Relaxed point defects in BaGe4O9 (P321)

Each is one defect in a periodic cell, named by the atoms that it adds and removes. Nearby atoms may have rearranged, and its site needn't be the most stable one. Unless it was free, the lattice is the bulk crystal's, which may come from another functional.

Be in place of one Ge atom (Ba6BeGe23O54, charge +4), loosely relaxed in r2SCAN:
84
Lattice="0 0 -9.5087 5.8248 -10.0889 0 -5.8248 -10.0889 0" pbc="T T T"
Ge 0.058 -13.462 -9.052
O -0.048 -8.223 -8.818
O 1.5 -5.987 -8.803
O -4.457 -10.732 -8.567
O -1.038 -5.81 -8.649
O -0.134 -18.641 -8.509
O 4.7 -11.069 -8.307
O 0.254 -3.329 -8.299
O 2.679 -9.068 -8.087
O -3.228 -7.942 -8.131
O -2.804 -12.625 -7.863
O 1.232 -12.801 -7.808
Ge 0.431 -5.015 -7.803
O -0.308 -14.82 -7.655
O -1.441 -12.587 -7.546
Ge 1.044 -8.615 -7.498
Ge -2.136 -6.7 -7.501
Ge 0.466 -1.746 -7.499
O 2.764 -15.281 -7.229
Ge -4.755 -8.347 -7.233
Ge 3.733 -10.119 -7.112
O 0.186 -10.098 -6.98
Be -1.202 -13.964 -6.703
O -3.501 -12.375 -6.742
Ge 1.109 -15.326 -6.612
Ge 1.045 -11.591 -6.534
O 0.599 -16.983 -6.292
O 2.749 -11.271 -6.163
O -1.297 -7.486 -6.198
O 1.421 -7.442 -6.246
O 0.056 -5.069 -6.119
O -4.366 -9.55 -6.005
O 4.659 -9.213 -5.932
O -0.127 -1.63 -5.862
O -1.439 -14.268 -5.296
O 1.28 -14.342 -5.189
Ge 0.074 -6.71 -5.161
O 0.08 -11.987 -5.133
Ge -5.744 -10.132 -4.826
Ba -1.898 -10.124 -4.805
Ba 3.934 -6.826 -4.685
Ba -1.93 -3.381 -4.702
Ge -0.109 -13.576 -4.168
O -0.083 -8.244 -4.105
O 1.442 -6.097 -4.059
O -1.135 -5.843 -4.027
O -0.058 -18.673 -3.742
O 4.649 -11.015 -3.686
O -4.349 -10.791 -3.742
O 2.699 -9.042 -3.406
O -3.143 -7.923 -3.366
O 0.562 -3.318 -3.277
O -0.258 -15.108 -3.095
O -1.319 -12.626 -3.099
O 1.286 -13.07 -2.935
Ge 1.059 -8.646 -2.842
Ge -2.04 -6.655 -2.763
Ge 1.117 -4.935 -2.783
Ge -4.68 -8.242 -2.506
O 0.172 -10.146 -2.411
Ge 3.757 -10.13 -2.45
O -2.979 -5.175 -2.372
Ge 1.037 -1.806 -2.434
O 2.811 -4.904 -2.223
Ge 1.106 -15.242 -1.979
Ge 0.989 -11.641 -1.929
Ge -2.185 -13.483 -1.821
O 0.71 -16.934 -1.491
O 2.694 -11.258 -1.544
O 1.464 -7.567 -1.5
O -3.357 -12.213 -1.402
O -1.32 -7.498 -1.383
O 0.001 -5.228 -1.438
O -4.378 -9.484 -1.289
O 4.538 -9.179 -1.184
O -0.221 -1.472 -1.217
O 0.015 -11.898 -0.475
Ge 0.153 -6.806 -0.476
O 1.286 -14.425 -0.412
O -1.439 -14.109 -0.338
Ba 3.815 -13.465 -0.31
Ge 0.044 -20.086 -0.182
Ba -1.953 -9.968 -0.187
Ba 3.916 -6.789 -0.181

Be in place of one Ge atom (Ba6BeGe23O54, charge +3, atomic moments summing to 2.5 μB), loosely relaxed in r2SCAN:
84
Lattice="0 0 -9.5087 5.8248 -10.0889 0 -5.8248 -10.0889 0" pbc="T T T"
Ge 0.124 -13.46 -9.086
O -0.051 -8.28 -8.91
O 1.349 -6.006 -8.903
O -1.321 -5.925 -8.914
O -0.202 -18.662 -8.455
O -4.465 -10.666 -8.49
O 4.617 -11.158 -8.249
O 0.602 -3.325 -8.215
O 2.626 -9.101 -8.087
O -3.307 -7.908 -8.09
O 1.211 -12.753 -7.807
O -0.326 -14.755 -7.73
Ge -2.137 -6.661 -7.557
Ge 0.976 -8.596 -7.536
Ge 1.173 -4.906 -7.544
Ge 0.401 -1.711 -7.538
O -1.955 -12.569 -7.302
Ge -4.802 -8.317 -7.191
O 2.736 -15.269 -7.127
Ge 3.672 -10.127 -7.097
O -2.968 -15.016 -7.038
O 0.125 -10.09 -7.01
Be -1.627 -14.415 -6.834
O -2.849 -11.915 -6.77
Ge 1.042 -15.283 -6.638
Ge 0.987 -11.564 -6.524
O 0.449 -16.922 -6.336
O -1.28 -7.531 -6.293
O 1.42 -7.434 -6.297
O -0.048 -5.129 -6.299
O 2.689 -11.261 -6.116
O -4.37 -9.448 -5.914
O 4.647 -9.267 -5.929
O 0.061 -1.67 -5.826
O -1.207 -14.374 -5.348
O 1.189 -14.293 -5.201
O -0.042 -11.93 -5.165
Ge 0.049 -6.678 -5.242
Ge -5.728 -10.13 -4.8
Ba -1.878 -3.388 -4.765
Ba -1.901 -9.95 -4.717
Ba 3.841 -6.884 -4.743
O -0.022 -8.201 -4.153
O 1.41 -5.977 -4.151
O -1.225 -5.856 -4.159
Ge -0.089 -13.446 -4.099
O -0.126 -18.672 -3.707
O 4.653 -11.021 -3.686
O -4.337 -10.734 -3.687
O -3.233 -7.822 -3.422
O 2.691 -9.014 -3.347
O 0.579 -3.28 -3.253
O -1.438 -12.613 -3.162
O -0.241 -14.969 -3.015
O 1.311 -12.877 -3
Ge 1.043 -8.556 -2.812
Ge -2.036 -6.625 -2.816
Ge 1.095 -4.93 -2.784
Ge -4.717 -8.212 -2.515
O 2.846 -15.233 -2.404
Ge -4.789 -11.86 -2.406
O 0.187 -10.075 -2.368
Ge 3.797 -10.102 -2.442
O 2.775 -4.879 -2.167
Ge 1.128 -15.266 -1.958
Ge 1.059 -11.532 -1.881
Ge -2.207 -13.449 -1.812
O -0.144 -5.231 -1.566
O 0.659 -16.918 -1.479
O 2.759 -11.218 -1.476
O -1.3 -7.594 -1.542
O 1.406 -7.424 -1.521
O -3.356 -12.169 -1.371
O -4.35 -9.402 -1.26
O 4.56 -9.131 -1.173
O -0.193 -1.421 -1.163
O 0.033 -11.874 -0.476
O 1.363 -14.391 -0.43
Ge 0.001 -6.739 -0.45
O -1.451 -14.007 -0.3
Ge 0.084 -20.017 -0.184
Ba -1.971 -9.92 -0.163
Ba -1.848 -3.468 -0.249
Ba 3.802 -6.751 -0.098
